Relaxed structures: F-43m SiGe(110) on P41212 SiO2(100)

3 cells of SiGe(110) on 2 of SiO2(100), with [1-1-2] along [001]; the film is strained by +3.4% and +1.2% in the plane and −1.0% along its normal. The learned potential PET-MAD placed the film on the substrate, for up to three pairs of terminations. DFT then relaxed up to 6 Å on each side of the interface, with the rest of the substrate held and the rest of the film rigid, and the same atoms of each slab alone.

The strained slab of F-43m SiGe(110) alone (Ge36H6Si36), relaxed in r2SCAN+rVV10:
78
Lattice="0 6.8552 0 -9.9073 0 0 0 0 35.84" pbc="T T F"
Ge -7.88 0.379 6.606
Ge -4.577 2.664 6.604
Ge -1.275 4.949 6.605
Si -5.572 0.598 7.336
Si -2.269 2.882 7.335
Si -8.875 5.168 7.337
Ge -1.176 1.331 8.723
Si -8.658 1.372 8.687
Ge -7.781 3.617 8.724
Si -5.356 3.657 8.686
Ge -4.479 5.901 8.723
Si -2.054 5.942 8.687
Ge -7.834 0.27 10.645
Si -5.38 0.276 10.639
Ge -4.532 2.556 10.645
Si -2.079 2.56 10.639
Si -8.685 4.846 10.64
Ge -1.231 4.839 10.645
Si -8.679 1.417 12.588
Ge -1.223 1.405 12.588
Ge -7.828 3.69 12.588
Si -5.377 3.702 12.588
Ge -4.526 5.975 12.588
Si -2.075 5.987 12.588
Ge -7.828 0.263 14.523
Si -5.377 0.274 14.523
Ge -4.526 2.548 14.523
Si -2.075 2.559 14.523
Si -8.679 4.844 14.523
Ge -1.223 4.833 14.523
Si -8.679 1.417 16.458
Ge -1.223 1.405 16.459
Ge -7.828 3.69 16.459
Si -5.377 3.702 16.458
Ge -4.526 5.975 16.459
Si -2.075 5.987 16.458
Ge -7.828 0.263 18.394
Si -5.377 0.274 18.393
Ge -4.526 2.548 18.394
Si -2.075 2.559 18.393
Si -8.679 4.844 18.393
Ge -1.223 4.833 18.394
Si -8.679 1.417 20.329
Ge -1.223 1.405 20.329
Ge -7.828 3.69 20.329
Si -5.377 3.702 20.329
Ge -4.526 5.975 20.329
Si -2.075 5.987 20.329
Ge -7.828 0.263 22.264
Si -5.377 0.274 22.264
Ge -4.526 2.548 22.264
Si -2.075 2.559 22.264
Si -8.679 4.844 22.264
Ge -1.223 4.833 22.264
Si -8.681 1.418 24.2
Ge -1.227 1.407 24.198
Ge -7.832 3.692 24.198
Si -5.378 3.703 24.2
Ge -4.529 5.977 24.198
Si -2.076 5.988 24.2
Ge -7.83 0.26 26.131
Si -5.385 0.282 26.132
Ge -4.527 2.546 26.131
Si -2.083 2.567 26.132
Ge -1.225 4.831 26.131
Si -8.688 4.853 26.132
Si -8.7 1.438 28.025
Ge -1.206 1.386 28.011
Ge -7.811 3.671 28.011
Si -5.397 3.723 28.025
Ge -4.508 5.956 28.011
Si -2.095 6.009 28.025
H -8.235 0.752 29.268
H -1.673 2.09 29.297
H -4.933 3.037 29.268
H -8.278 4.375 29.297
H -1.63 5.322 29.268
H -4.976 6.66 29.297

The interface (Ge36H6O64Si68), relaxed in r2SCAN+rVV10:
174
Lattice="0 6.8552 0 -9.9073 0 0 0 0 57.6" pbc="T T F"
O -6.232 0.324 6.772
O -1.278 0.324 6.772
Si -5.951 0.175 8.249
Si -0.997 0.175 8.249
O -9.335 6.581 8.719
O -4.381 6.581 8.719
O -6.78 5.717 9.032
O -1.826 5.717 9.032
O -6.258 1.395 9.319
O -1.304 1.395 9.319
Si -8.303 5.606 9.324
Si -3.35 5.606 9.324
O -8.747 4.533 10.372
O -3.793 4.533 10.372
Si -6.527 1.703 10.857
Si -1.573 1.703 10.857
O -8.092 2.079 11.092
O -3.138 2.079 11.092
O -5.633 2.967 11.337
O -0.68 2.967 11.337
Si -9.031 3.332 11.448
Si -4.078 3.332 11.448
O -6.164 0.414 11.771
O -1.21 0.414 11.771
O -8.733 3.877 12.922
O -3.779 3.877 12.922
Si -5.918 0 13.318
Si -0.964 0 13.318
O -9.338 6.405 13.528
O -4.385 6.405 13.528
O -6.862 5.591 13.656
O -1.908 5.591 13.656
Si -8.395 5.141 13.866
Si -3.441 5.141 13.866
O -6.256 1.264 14.261
O -1.303 1.264 14.261
O -8.605 4.691 15.399
O -3.651 4.691 15.399
Si -6.466 1.714 15.794
Si -1.513 1.714 15.794
O -7.999 2.164 16.004
O -3.046 2.164 16.004
O -5.523 2.978 16.133
O -0.569 2.978 16.133
Si -8.943 3.428 16.343
Si -3.989 3.428 16.343
O -6.128 0.45 16.738
O -1.174 0.45 16.738
O -8.733 3.877 17.876
O -3.779 3.877 17.876
Si -5.918 0 18.271
Si -0.964 0 18.271
O -9.338 6.405 18.481
O -4.385 6.405 18.481
O -6.862 5.591 18.609
O -1.908 5.591 18.609
Si -8.395 5.141 18.819
Si -3.441 5.141 18.819
O -6.256 1.264 19.215
O -1.303 1.264 19.215
O -8.605 4.691 20.353
O -3.651 4.691 20.353
Si -6.466 1.714 20.748
Si -1.513 1.714 20.748
O -7.999 2.164 20.958
O -3.046 2.164 20.958
O -5.523 2.978 21.086
O -0.569 2.978 21.086
Si -8.943 3.428 21.296
Si -3.989 3.428 21.296
O -6.251 0.551 21.814
O -1.083 0.578 21.831
O -4.247 6.215 22.691
O -8.712 3.943 22.795
O -3.713 3.718 22.854
O -1.748 5.385 23.242
Si -5.699 6.741 23.164
Si -0.949 6.79 23.314
Si -3.319 5.155 23.461
O -6.783 5.615 23.58
O -9.32 6.404 23.683
Si -8.306 5.128 23.816
O -5.353 0.797 24.45
O -1.698 0.84 24.455
O -3.694 5.246 25.023
O -7.525 1.796 25.252
O -8.391 4.39 25.251
O -5.394 3.238 25.385
Si -5.927 1.725 25.643
O -0.214 2.491 25.646
Si -1.663 1.786 25.796
Si -8.576 2.887 25.829
O -2.812 2.969 25.806
Si -4.085 3.991 25.948
O -8.203 2.86 27.389
O -4.486 4.62 27.375
Ge -4.87 1.091 27.961
Si -2.317 1.248 28.047
Ge -7.979 5.987 27.985
Si -5.476 5.615 28.322
Si -8.778 3.786 28.623
Ge -1.275 3.336 28.749
Si -8.743 0.058 30.103
Ge -1.333 0.081 30.065
Si -5.561 2.301 30.069
Ge -4.755 4.599 30.32
Si -2.337 4.724 30.291
Ge -7.994 2.344 30.367
Ge -4.704 1.198 32.074
Si -2.23 1.192 32.061
Ge -8.041 5.819 32.136
Si -8.839 3.541 32.22
Ge -1.37 3.474 32.159
Si -5.595 5.79 32.192
Si -8.854 0.078 34.082
Ge -1.398 0.066 34.082
Ge -8.002 2.351 34.082
Si -5.552 2.363 34.082
Ge -4.7 4.636 34.082
Si -2.249 4.648 34.082
Ge -4.7 1.209 36.018
Si -2.249 1.221 36.017
Si -8.854 3.506 36.017
Ge -1.398 3.494 36.018
Ge -8.002 5.779 36.018
Si -5.552 5.791 36.017
Si -8.854 0.078 37.953
Ge -1.398 0.066 37.953
Ge -8.002 2.351 37.953
Si -5.552 2.363 37.953
Ge -4.7 4.636 37.953
Si -2.249 4.648 37.953
Ge -4.7 1.209 39.888
Si -2.249 1.221 39.888
Si -8.854 3.506 39.888
Ge -1.398 3.494 39.888
Ge -8.002 5.779 39.888
Si -5.552 5.791 39.888
Si -8.854 0.078 41.823
Ge -1.398 0.066 41.824
Ge -8.002 2.351 41.824
Si -5.552 2.363 41.823
Ge -4.7 4.636 41.824
Si -2.249 4.648 41.823
Ge -4.7 1.209 43.759
Si -2.249 1.221 43.758
Si -8.854 3.506 43.758
Ge -1.398 3.494 43.759
Ge -8.002 5.779 43.759
Si -5.552 5.791 43.758
Si -8.855 0.079 45.694
Ge -1.402 0.068 45.693
Ge -8.007 2.353 45.693
Si -5.553 2.365 45.694
Ge -4.704 4.638 45.693
Si -2.25 4.65 45.694
Ge -4.702 1.207 47.625
Si -2.257 1.229 47.627
Si -8.862 3.514 47.627
Ge -1.4 3.492 47.625
Ge -8.005 5.777 47.625
Si -5.56 5.799 47.627
Ge -1.38 0.047 49.505
Si -8.874 0.1 49.519
Ge -7.985 2.332 49.505
Si -5.572 2.385 49.519
Ge -4.683 4.617 49.505
Si -2.269 4.67 49.519
H -1.848 0.751 50.792
H -5.107 1.698 50.762
H -8.453 3.037 50.792
H -1.805 3.983 50.762
H -5.15 5.322 50.792
H -8.41 6.268 50.762
